Relaxed structures from a DFT study of a Si dangling bond (backed by three O) near the interface of SiO2 on Si(001) (model 4)

They can include metastable forms and reference structures, such as a clean host or a free molecule. Learned potentials proposed many of the starting structures, and made any amorphous part.

A periodic cell (H5O109Si165, charge -1), relaxed in HSE06:
279
Lattice="11.5491 0 0 0 11.5491 0 0.6552 -0.0234 34.7783" pbc="T T T"
Si 10.494 0.008 0.253
O 7.783 7.349 0.295
Si 6.162 11.207 0.374
O 9.933 1.495 0.563
Si 6.228 7.715 0.574
Si 1.324 3.95 0.81
Si 1.311 11.544 0.811
O 6.223 1.188 0.925
Si 10.486 4.198 0.948
O 5.569 6.34 1.116
Si 1.486 7.696 1.094
Si 10.647 7.707 1.106
O 9.709 10.741 1.41
O 5.91 3.766 1.701
Si 1.867 1.951 2.038
Si 9.83 2.264 2.038
Si 5.998 9.549 2.041
Si 5.972 2.193 2.193
Si 1.984 5.717 2.249
Si 1.933 9.695 2.199
Si 5.854 5.29 2.323
Si 9.95 5.903 2.378
Si 9.882 9.448 2.399
Si 3.906 1.882 3.353
Si 4.002 9.598 3.374
Si 7.928 1.946 3.464
Si 7.879 5.719 3.509
Si 7.838 9.512 3.537
Si 0.089 1.922 3.554
Si 3.922 5.63 3.595
Si 0.217 5.748 3.783
Si 0.197 9.631 3.769
Si 3.976 7.668 4.807
Si 3.995 11.52 4.772
Si 7.887 11.523 4.807
Si 3.92 3.705 4.9
Si 7.906 3.812 4.901
Si 7.81 7.618 4.909
Si 0.154 0.047 4.99
Si 0.143 3.775 5.006
Si 0.194 7.686 5.066
Si 5.912 3.785 6.191
Si 5.873 7.654 6.223
Si 5.93 11.541 6.156
Si 2.073 3.755 6.331
Si 9.764 3.807 6.324
Si 2.148 7.679 6.32
Si 9.741 7.656 6.283
Si 2.129 11.537 6.258
Si 9.745 11.528 6.275
Si 5.909 9.608 7.548
Si 5.93 1.885 7.58
Si 2.107 5.721 7.633
Si 5.892 5.716 7.565
Si 9.764 5.742 7.642
Si 2.112 9.617 7.645
Si 9.752 9.587 7.617
Si 2.103 1.861 7.684
Si 9.75 1.881 7.658
Si 7.813 5.737 8.943
Si 7.815 9.583 8.943
Si 4.041 1.899 8.999
Si 7.822 1.893 8.989
Si 11.693 1.87 8.995
Si 4.021 5.716 8.989
Si 11.709 5.734 8.967
Si 4.038 9.611 8.995
Si 11.693 9.581 8.965
Si 7.832 3.84 10.327
Si 11.698 3.817 10.335
Si 4.029 7.65 10.331
Si 11.707 7.646 10.327
Si 7.825 7.654 10.307
Si 7.82 11.494 10.307
Si 11.67 11.496 10.337
Si 4.032 3.817 10.374
Si 4.032 11.536 10.356
Si 2.075 3.813 11.693
Si 5.957 3.841 11.739
Si 9.758 3.85 11.684
Si 2.092 7.627 11.677
Si 5.94 7.638 11.715
Si 9.759 7.647 11.659
Si 2.067 11.499 11.655
Si 5.952 11.529 11.718
Si 9.725 11.515 11.674
Si 2.039 1.868 13.007
Si 9.686 1.917 13.01
Si 2.094 9.565 12.992
Si 5.913 9.582 13.03
Si 9.762 9.573 12.998
Si 6.012 1.914 13.074
Si 2.091 5.721 13.085
Si 5.967 5.743 13.14
Si 9.766 5.76 13.085
Si 4.021 1.81 14.27
Si 11.604 1.894 14.31
Si 7.844 9.611 14.346
Si 11.714 9.59 14.312
Si 11.697 5.774 14.441
Si 3.987 9.507 14.382
Si 4.016 5.696 14.469
Si 7.892 5.774 14.544
Si 7.888 2.005 14.557
Si 11.687 11.517 15.639
Si 3.969 3.659 15.669
Si 11.587 3.785 15.702
Si 4.047 11.46 15.652
Si 7.928 11.504 15.713
Si 3.978 7.631 15.822
Si 7.827 7.779 15.795
Si 11.712 7.75 15.766
Si 7.988 3.941 16.087
Si 1.999 3.367 16.829
Si 2.092 0.287 16.868
Si 5.989 0.053 16.983
Si 9.774 8.141 17.057
Si 9.84 11.257 17.061
O 6.756 4.021 17.192
Si 5.914 7.625 17.162
Si 2.042 7.721 17.18
O 5.978 1.599 17.45
O 2.017 1.832 17.389
Si 5.415 3.113 17.425
Si 9.958 3.952 17.411
O 9.832 9.697 17.581
H 5.966 6.279 17.782
O 1.941 4.346 18.107
O 2.118 10.885 18.163
O 9.913 0.715 18.339
O 6.088 10.658 18.31
O 9.739 7.188 18.374
Si 1.849 5.879 18.584
O 4.569 3.255 18.786
Si 2.431 9.438 18.805
Si 10.349 5.789 18.946
Si 5.595 9.208 18.859
Si 9.886 2.211 19
O 4.007 9.28 19.117
O 0.379 6.014 19.257
O 3.112 6.079 19.547
O 8.498 2.391 19.801
O 11.108 2.454 20.038
O 1.655 9.449 20.211
O 6.327 8.835 20.256
H 10.167 9.587 20.307
Si 4.547 2.739 20.358
O 9.639 5.536 20.375
O 6.066 2.257 20.596
O 5.415 6.411 20.661
O 0.91 0.408 20.782
Si 3.98 5.698 20.844
O 3.594 1.57 20.854
Si 7.545 2.409 21.108
O 4.199 4.135 21.12
Si 6.32 7.587 21.296
Si 11.756 1.734 21.351
Si 1.436 10.552 21.417
O 7.822 7.071 21.479
Si 9.282 6.432 21.686
Si 10.372 9.238 21.715
O 7.658 3.81 21.927
O 10.355 7.615 21.889
O 3.131 6.319 22.052
O 8.015 1.266 22.152
O 1.023 2.824 22.232
O 2.75 10.904 22.235
O 10.604 1.161 22.322
O 11.771 9.849 22.267
Si 3.907 0.644 22.387
O 9.106 9.84 22.546
O 5.7 7.962 22.735
O 9.293 5.477 23.002
Si 9.276 1.39 23.168
Si 8.41 4.155 23.313
O 3.035 1.702 23.447
Si 1.969 2.865 23.577
Si 2.866 5.94 23.585
O 9.289 2.888 23.795
O 2.594 4.368 23.765
O 1.573 6.82 24.032
Si 8.765 10.258 24.06
O 9.18 0.259 24.31
Si 5.392 7.541 24.257
O 4.205 6.447 24.381
O 7.193 10.134 24.361
O 7.35 4.446 24.501
O 1.055 2.67 24.939
O 6.747 6.934 24.935
O 9.591 9.255 25.01
O 5.05 8.862 25.129
Si 0.936 7.049 25.481
Si 7.248 5.577 25.633
Si 6.126 10.003 25.552
O 11.18 6.106 25.718
O 11.997 8.569 25.81
O 5.206 2.423 25.934
O 5.328 11.36 25.878
H 5.481 3.295 26.228
Si 10.511 9.045 26.302
O 8.657 5.701 26.394
Si 0.937 2.313 26.491
O 2.113 6.557 26.479
Si 5.499 1.116 26.808
O 11.268 1.288 26.769
O 6.154 5.139 26.766
Si 10.071 6.26 26.893
O 6.977 9.539 26.88
O 2.273 1.584 27.026
O 9.928 7.839 27.226
O 10.456 10.386 27.161
O 7.002 1.083 27.403
O 0.705 3.61 27.438
Si 10.669 0.262 27.849
O 2.685 10.687 27.942
Si 2.602 6.581 28
O 4.524 1.015 28.122
Si 5.729 5.921 28.125
O 4.136 6.106 28.138
Si 2.94 0.726 28.197
O 10.586 5.467 28.208
O 6.55 7.307 28.266
Si 6.433 8.924 28.263
O 4.863 9.25 28.256
O 9.344 0.94 28.454
O 2.469 8.103 28.506
Si 11.918 4.639 28.626
Si 7.83 1.35 28.743
Si 3.344 9.431 28.7
O 1.639 5.622 28.866
O 7.654 2.911 29.142
O 11.625 11.495 29.109
O 6.18 5.074 29.41
O 7.215 9.531 29.544
O 2.316 1.095 29.668
O 7.285 0.531 30.021
O 11.649 3.925 30.044
Si 6.746 3.767 30.15
Si 0.954 0.477 30.337
O 3.408 9.724 30.271
O 5.454 2.974 30.738
H 7.011 6.936 30.729
Si 7.306 10.637 30.73
O 11.634 1.568 31.146
Si 11.672 3.151 31.45
O 7.657 4.245 31.402
O 1.311 10.815 31.361
O 6.882 7.488 31.501
Si 2.528 9.781 31.599
O 8.659 10.565 31.635
O 6.026 10.549 31.711
O 2.008 8.308 32.049
Si 5.014 2.628 32.26
O 1.451 3.348 32.328
O 4.357 7.127 32.279
O 4.527 1.109 32.357
O 10.457 3.654 32.382
Si 5.912 7.022 32.693
O 3.579 10.271 32.722
Si 4.935 11.139 32.735
O 3.912 3.662 32.808
O 2.212 5.745 32.845
Si 2.868 7.216 32.892
Si 7.19 4.223 32.96
Si 9.207 10.314 33.138
O 6.319 2.879 33.195
O 6.253 5.518 33.179
O 9.548 8.736 33.198
Si 2.457 4.186 33.253
O 10.076 6.126 33.308
O 10.589 11.083 33.562
Si 10.019 4.525 33.678
O 8.451 4.188 33.946
O 6.168 8.034 33.935
Si 9.791 7.477 34.174
O 8.085 10.802 34.208
O 5.479 11.099 34.247
H 2.744 0.013 34.343
O 2.911 7.695 34.428

A periodic cell (H11O218Si330, charge +1), relaxed in HSE06:
559
Lattice="11.5491 11.5491 0 -11.5491 11.5491 0 0.6552 -0.0234 34.7783" pbc="T T T"
O -3.772 7.353 0.294
Si -1.051 11.557 0.26
Si 10.498 11.558 0.262
O -3.771 18.899 0.296
Si -5.38 11.209 0.381
Si 6.166 11.207 0.384
Si -5.325 7.719 0.583
Si 6.224 7.717 0.583
O -1.609 13.045 0.566
O 9.941 13.046 0.568
Si 1.326 3.95 0.825
Si -10.234 11.541 0.815
Si 1.314 11.542 0.816
Si 1.325 15.496 0.82
O -5.323 12.74 0.928
O 6.224 12.739 0.929
Si -1.061 4.198 0.961
Si -1.063 15.746 0.956
O -5.982 6.343 1.126
O 5.566 6.342 1.125
Si -0.906 7.708 1.112
Si 1.482 7.695 1.098
Si 1.483 19.243 1.1
Si -0.905 19.257 1.113
O -1.843 10.743 1.414
O 9.706 10.743 1.414
O -5.637 15.317 1.707
O 5.911 15.317 1.708
Si 1.871 1.948 2.043
Si -1.719 2.264 2.044
Si 6.001 9.549 2.049
Si -5.548 9.552 2.047
Si 1.87 13.498 2.042
Si -1.72 13.813 2.042
Si -9.61 9.693 2.201
Si 1.939 9.693 2.2
Si -5.576 13.742 2.198
Si 5.972 13.742 2.198
Si 1.988 5.72 2.255
Si -5.694 16.84 2.33
Si 5.855 16.84 2.33
Si 1.988 17.266 2.253
Si -1.602 5.905 2.385
Si -1.668 9.451 2.403
Si -1.602 17.452 2.383
Si -1.668 20.999 2.404
Si -7.544 9.597 3.376
Si 4.004 9.596 3.377
Si -7.641 13.431 3.355
Si 3.908 13.431 3.356
Si -3.671 5.719 3.514
Si -3.709 9.513 3.542
Si 7.841 9.513 3.542
Si -3.622 13.495 3.467
Si 7.927 13.495 3.467
Si -3.67 17.268 3.513
Si 0.092 1.923 3.556
Si 3.925 5.63 3.6
Si 0.091 13.472 3.555
Si 3.924 17.179 3.599
Si 0.218 5.75 3.785
Si 0.2 9.633 3.768
Si 0.218 17.297 3.784
Si 0.2 21.182 3.769
Si -7.571 7.668 4.809
Si 3.978 7.667 4.81
Si -7.551 11.519 4.773
Si -3.659 11.523 4.809
Si 3.997 11.519 4.773
Si 7.889 11.524 4.809
Si -3.644 3.812 4.904
Si -3.738 7.619 4.912
Si -7.628 15.253 4.902
Si 3.922 15.253 4.902
Si -3.644 15.361 4.903
Si -3.737 19.167 4.912
Si 0.144 3.776 5.006
Si -11.393 11.596 4.99
Si 0.156 11.596 4.989
Si 0.145 15.325 5.006
Si 0.194 7.688 5.065
Si 0.195 19.236 5.064
Si -5.675 7.655 6.222
Si 5.875 7.655 6.222
Si -5.617 11.541 6.155
Si 5.932 11.541 6.154
Si -5.636 15.335 6.191
Si 5.913 15.335 6.192
Si -1.783 3.807 6.322
Si 2.072 3.756 6.33
Si -1.806 7.657 6.282
Si 2.147 7.679 6.318
Si -9.418 11.537 6.255
Si -1.8 11.527 6.272
Si 2.13 11.536 6.255
Si 9.749 11.528 6.273
Si 2.073 15.304 6.329
Si -1.783 15.355 6.321
Si -1.805 19.205 6.281
Si 2.147 19.228 6.317
Si -5.638 9.608 7.546
Si 5.911 9.608 7.546
Si -1.783 5.742 7.639
Si 2.106 5.721 7.631
Si -9.435 9.618 7.639
Si -1.794 9.588 7.614
Si 2.113 9.616 7.64
Si -5.617 13.434 7.577
Si 5.932 13.434 7.577
Si -5.655 17.265 7.563
Si -1.783 17.29 7.638
Si 2.109 17.27 7.629
Si 5.895 17.265 7.564
Si -1.793 21.137 7.613
Si -9.445 13.41 7.68
Si -1.796 13.429 7.653
Si 2.105 13.409 7.679
Si 9.753 13.43 7.654
Si -3.732 5.738 8.939
Si -3.73 9.582 8.938
Si 7.82 9.584 8.937
Si -3.732 17.286 8.937
Si 0.145 1.87 8.989
Si 0.159 5.735 8.964
Si 4.021 5.717 8.982
Si -7.51 9.611 8.988
Si 0.147 9.579 8.959
Si 4.038 9.611 8.988
Si -7.507 13.449 8.991
Si -3.723 13.44 8.982
Si 0.146 13.416 8.988
Si 4.042 13.449 8.992
Si 7.825 13.442 8.982
Si 0.161 17.282 8.959
Si 4.022 17.265 8.983
Si 0.148 21.132 8.957
Si 0.149 3.816 10.329
Si 0.156 7.647 10.323
Si -3.719 7.654 10.303
Si 4.027 7.65 10.323
Si 7.829 7.654 10.298
Si -7.515 11.537 10.347
Si -3.723 11.493 10.299
Si 0.125 11.493 10.329
Si 4.033 11.536 10.348
Si 7.825 11.495 10.299
Si 11.673 11.497 10.329
Si -3.713 15.386 10.317
Si 0.152 15.363 10.325
Si 7.835 15.388 10.319
Si 0.161 19.197 10.314
Si 4.032 19.199 10.324
Si -7.518 15.366 10.365
Si 4.033 15.366 10.366
Si -9.48 11.499 11.644
Si 2.068 11.496 11.645
Si -1.783 19.201 11.645
Si 2.076 3.813 11.683
Si -1.791 3.851 11.677
Si -5.605 7.64 11.705
Si 2.09 7.627 11.669
Si 5.941 7.639 11.699
Si -1.789 7.652 11.659
Si -5.594 11.528 11.704
Si -1.818 11.509 11.664
Si 5.955 11.527 11.704
Si 9.729 11.517 11.665
Si -5.591 15.389 11.723
Si -1.787 15.395 11.671
Si 2.077 15.357 11.683
Si 5.959 15.39 11.726
Si 2.093 19.173 11.665
Si 2.043 1.868 12.996
Si -5.631 9.583 13.018
Si -1.79 9.577 13.002
Si 2.09 9.565 12.985
Si 5.912 9.58 13.014
Si 9.76 9.576 12.987
Si 2.041 13.412 12.996
Si -1.848 13.459 12.995
Si 9.694 13.466 13.002
Si 2.092 21.113 12.976
Si 2.091 5.719 13.075
Si 5.972 5.742 13.12
Si -1.781 5.761 13.078
Si -5.533 13.461 13.058
Si 6.013 13.462 13.056
Si -1.772 17.31 13.06
Si 2.093 17.265 13.071
Si 5.973 17.291 13.127
Si 4.025 13.351 14.25
Si 0.063 1.896 14.303
Si 0.164 9.599 14.309
Si 7.838 9.607 14.332
Si -7.523 13.356 14.254
Si 0.063 13.436 14.306
Si 0.165 21.145 14.294
Si 4.022 5.696 14.447
Si 0.149 5.775 14.433
Si -7.562 9.507 14.357
Si 3.987 9.507 14.364
Si -3.712 9.617 14.351
Si 4.022 17.238 14.448
Si 0.151 17.313 14.425
Si -3.655 5.78 14.535
Si -3.65 13.542 14.528
Si 7.888 13.546 14.538
Si -3.644 17.331 14.508
Si -7.504 11.454 15.633
Si 0.136 11.521 15.65
Si 4.045 11.457 15.636
Si 11.685 11.519 15.632
Si -7.573 15.21 15.649
Si 3.976 15.2 15.648
Si 0.058 3.786 15.703
Si -3.634 11.512 15.725
Si 7.91 11.499 15.703
Si 0.06 15.327 15.7
Si 0.142 19.298 15.734
Si 3.979 7.628 15.799
Si -3.726 7.78 15.799
Si 0.149 7.753 15.753
Si 7.825 7.772 15.78
Si 3.983 19.179 15.79
Si -3.517 15.488 16.014
Si -3.557 3.933 16.052
Si 2.02 3.372 16.828
Si -9.453 11.849 16.846
Si 2.019 14.914 16.825
Si 2.101 11.843 16.86
Si 9.825 11.239 17.029
Si -5.583 11.605 16.986
Si 5.975 11.591 16.981
Si -1.782 19.683 17.04
Si 5.909 7.602 17.14
Si 2.038 7.713 17.149
Si -1.778 8.144 17.056
Si -1.72 11.255 17.063
O -4.738 15.551 17.136
Si 2.033 19.257 17.123
Si -5.651 7.615 17.153
O 6.78 15.547 17.187
O 2.043 1.838 17.409
Si -1.593 3.952 17.394
O 2.042 13.384 17.41
Si -6.089 14.686 17.369
Si 5.43 14.654 17.386
Si -1.586 15.498 17.392
O -5.649 13.139 17.512
O 5.951 13.128 17.496
O -1.719 9.697 17.596
O 9.835 9.689 17.581
H -5.61 6.279 17.798
H 5.954 6.266 17.784
O 2.013 4.333 18.132
O 1.982 15.899 18.111
O -9.429 10.928 18.188
O 2.154 10.895 18.167
O 6.067 10.639 18.313
O -5.517 10.655 18.322
O 9.886 12.234 18.337
O -1.798 7.188 18.381
O -1.666 12.26 18.356
O -1.805 18.742 18.373
Si 1.86 5.88 18.564
Si 1.852 17.436 18.561
Si 2.424 20.982 18.716
Si -5.988 9.192 18.849
Si 5.584 9.176 18.836
Si 2.436 9.425 18.767
O 4.619 14.851 18.781
O -6.794 14.964 18.811
Si -1.197 5.784 18.934
Si -1.197 17.336 18.923
Si -1.696 2.188 18.952
Si -1.74 13.762 18.984
O 3.999 9.253 19.144
O 0.388 5.974 19.244
O -7.584 9.279 19.166
O 0.384 17.559 19.242
O 3.099 17.67 19.548
O 3.1 6.113 19.564
O -3.163 13.91 19.766
O 8.52 13.91 19.854
O -0.42 2.336 20.001
O -0.57 14.012 20.095
O 1.57 21.038 20.134
O 6.31 8.8 20.247
O 1.639 9.46 20.178
O -5.263 8.825 20.26
H -1.405 9.634 20.319
Si -6.919 14.412 20.314
Si 4.576 14.358 20.324
H -1.347 21.212 20.338
O -1.891 5.531 20.38
O -1.895 17.098 20.37
O -7.961 13.17 20.601
O 5.416 6.358 20.726
O 6.046 13.817 20.677
O 5.411 17.931 20.691
O 0.899 12.003 20.777
O 3.622 13.139 20.805
O -5.551 13.769 20.818
Si 3.951 17.271 20.844
Si 3.942 5.726 20.863
O 4.09 4.131 21.148
Si -3.999 13.957 21.141
Si 7.547 13.975 21.136
O 4.131 15.691 21.121
O -10.311 12.191 21.221
Si -5.234 7.578 21.297
Si 6.319 7.572 21.304
Si 1.384 10.559 21.347
Si 0.068 1.871 21.44
Si 0.133 13.295 21.364
Si 1.466 21.957 21.425
O -3.728 7.069 21.471
O -3.72 18.624 21.496
Si -2.259 6.445 21.674
Si -1.197 9.262 21.72
Si -2.258 17.981 21.677
Si -1.205 20.798 21.735
Si -8.694 12.472 21.825
O -1.199 7.64 21.876
O -3.849 15.369 21.921
O 7.682 15.375 21.937
O -1.192 19.189 21.883
O -8.625 10.85 22.043
O 3.092 6.341 22.071
O 2.743 10.947 22.145
O 3.103 17.895 22.054
Si 3.627 12.321 22.245
O -3.526 12.817 22.185
O 7.95 12.822 22.21
O 0.992 14.374 22.229
O 0.808 3.011 22.31
O 0.223 9.873 22.253
O 10.532 12.639 22.29
O 0.241 21.426 22.293
O -0.94 12.672 22.385
O -2.441 9.865 22.575
O 9.125 9.883 22.581
H 4.987 11.938 22.616
O -5.851 7.966 22.737
O 5.7 7.981 22.738
O -2.229 5.495 22.997
O -2.223 17.036 22.998
Si -2.274 12.935 23.22
Si 9.223 12.93 23.205
O -8.714 13.337 23.17
Si -3.108 4.179 23.321
Si -3.112 15.721 23.321
O 3.034 13.321 23.388
Si 1.823 3.017 23.616
Si 2.85 6.018 23.617
Si 1.911 14.468 23.582
Si 2.853 17.523 23.593
O -2.205 2.896 23.756
O 2.566 4.423 23.801
O -2.242 14.447 23.806
O 2.556 15.946 23.758
O 1.57 18.412 24.04
O 1.55 6.872 24.055
Si -2.793 10.254 24.097
Si 8.764 10.255 24.113
Si -6.142 7.528 24.263
Si 5.409 7.559 24.267
O 4.205 6.476 24.386
O -4.373 10.132 24.366
O 7.19 10.146 24.376
O -2.395 11.81 24.36
O 9.178 11.815 24.352
O 4.208 17.991 24.37
O -4.194 16.011 24.483
O 7.39 15.977 24.516
O -4.79 6.908 24.918
O 6.757 6.939 24.93
O 1.059 14.189 24.938
O 1.056 2.639 24.976
O -1.972 9.242 25.032
O 9.602 9.246 25.027
O -6.493 8.848 25.133
O 5.058 8.88 25.131
Si 0.921 7.077 25.523
Si 0.939 18.606 25.507
Si -5.419 9.984 25.583
Si 6.134 10.006 25.592
Si -4.299 17.126 25.638
Si -4.294 5.562 25.651
O -0.375 6.12 25.738
O -0.365 17.663 25.722
O 0.433 8.592 25.849
O 0.451 20.128 25.829
O -6.224 11.35 25.862
O 5.338 11.376 25.865
O -6.357 13.937 25.887
O 5.224 13.965 25.907
H -6.103 14.813 26.191
H 5.449 14.843 26.228
Si -1.062 9.051 26.34
Si -1.036 20.587 26.338
O -2.887 5.694 26.41
O -2.883 17.246 26.381
O 2.113 6.563 26.483
Si 0.937 13.849 26.511
O 2.127 18.101 26.476
Si 0.929 2.302 26.561
O -0.293 1.285 26.793
Si -6.045 12.654 26.807
Si 5.509 12.675 26.818
O -0.282 12.826 26.764
O -5.4 16.68 26.751
O 6.146 16.672 26.759
Si -1.482 6.261 26.924
O -4.563 9.534 26.897
O 6.993 9.545 26.899
Si -1.475 17.796 26.905
O -9.273 13.115 27.029
O 2.281 13.122 27.014
O -1.137 10.4 27.176
O 10.444 10.391 27.169
O -1.62 19.376 27.243
O -1.635 7.838 27.255
O -4.543 12.639 27.387
O 7.011 12.637 27.405
O 0.712 15.161 27.426
O 0.714 3.622 27.454
O -8.842 10.678 27.935
O 2.711 10.688 27.936
Si -0.89 11.82 27.867
Si 10.66 11.802 27.887
Si 2.611 6.589 28.01
Si 2.611 18.123 28.008
Si 5.733 5.915 28.122
O 4.141 6.105 28.119
O -7.022 12.57 28.113
O 4.526 12.584 28.117
Si 5.733 17.456 28.131
O 4.141 17.642 28.133
O -0.959 5.463 28.227
O -4.989 7.291 28.231
O 6.563 7.297 28.226
Si -8.601 12.261 28.214
Si 2.944 12.276 28.204
O -0.963 16.996 28.209
Si -5.105 8.905 28.287
Si 6.446 8.911 28.287
O -6.675 9.24 28.262
O 4.877 9.247 28.254
O 2.479 8.111 28.5
O -2.207 12.517 28.456
O 9.337 12.478 28.479
O 2.476 19.647 28.497
Si 0.373 16.174 28.636
Si 0.375 4.647 28.66
Si -8.194 9.421 28.712
Si 3.36 9.435 28.711
Si -3.729 12.899 28.748
Si 7.82 12.889 28.768
O 1.644 5.632 28.871
O 1.637 17.167 28.859
O 0.081 11.495 29.106
O 11.638 11.481 29.119
O -3.915 14.454 29.145
O 7.655 14.448 29.164
O -5.373 16.612 29.397
O 6.189 16.605 29.402
O -4.317 9.508 29.556
O 7.232 9.51 29.559
O -9.232 12.637 29.671
O 2.311 12.646 29.663
O -4.277 12.054 30.001
O 7.259 12.054 30.021
O 0.112 15.451 30.041
O 0.116 3.92 30.062
Si -4.817 15.312 30.161
Si 6.744 15.309 30.17
O -8.144 9.724 30.275
O 3.42 9.729 30.276
Si 0.955 12.022 30.347
Si 0.959 0.47 30.36
Si -4.237 10.623 30.742
O -6.109 14.521 30.741
O 5.451 14.518 30.746
Si 7.306 10.618 30.752
H -4.395 6.825 30.855
H 7.161 6.823 30.858
O 0.082 1.566 31.144
O 0.081 13.109 31.149
O -10.23 10.809 31.375
O 1.317 10.804 31.354
O -3.904 15.806 31.401
O 7.651 15.807 31.413
Si 0.126 3.145 31.475
O -4.678 7.47 31.503
O 6.87 7.471 31.501
Si 0.127 14.691 31.462
Si -9.016 9.768 31.614
Si 2.534 9.77 31.606
O -2.882 10.572 31.638
O 8.666 10.569 31.642
O -5.521 10.534 31.712
O 6.025 10.52 31.724
O 2.013 8.294 32.034
O 2.01 19.844 32.044
O 1.458 3.327 32.345
O 4.356 7.119 32.284
O -7.019 12.644 32.349
Si -6.538 14.167 32.269
Si 5.016 14.165 32.273
O 1.46 14.882 32.329
O 4.356 18.67 32.284
O -1.092 3.655 32.391
O 4.537 12.641 32.352
O -1.088 15.21 32.379
Si -5.641 7.015 32.71
Si 5.909 7.014 32.709
O -7.962 10.257 32.729
O 3.578 10.261 32.73
Si -6.608 11.13 32.743
Si 4.937 11.125 32.748
O 3.913 3.649 32.824
O 2.212 5.73 32.838
O 3.913 15.194 32.822
O 2.214 17.279 32.841
Si 2.865 7.204 32.893
Si 2.866 18.752 32.897
Si -4.36 15.766 32.969
Si 7.189 15.768 32.978
Si -2.334 10.315 33.146
Si 9.213 10.314 33.15
O -2.001 8.735 33.196
O -5.223 14.416 33.189
O 6.326 14.417 33.197
O -5.295 17.059 33.192
O 6.251 17.06 33.196
O -2.001 20.284 33.2
Si 2.459 4.178 33.271
O -1.479 6.125 33.312
Si 2.459 15.724 33.265
O -1.479 17.675 33.311
O -0.951 11.082 33.566
O 10.595 11.084 33.567
Si -1.528 4.527 33.693
Si -1.526 16.075 33.685
O -5.395 8.034 33.947
O 6.155 8.032 33.946
O -3.093 15.726 33.944
O -3.096 4.181 33.956
Si -1.761 7.478 34.179
O -3.46 10.803 34.21
O 8.085 10.803 34.212
Si -1.761 19.026 34.181
O -6.063 11.098 34.252
O 5.481 11.093 34.258
H -8.805 11.561 34.345
H 2.743 11.564 34.345
O 2.894 7.689 34.424
O 2.9 19.237 34.428
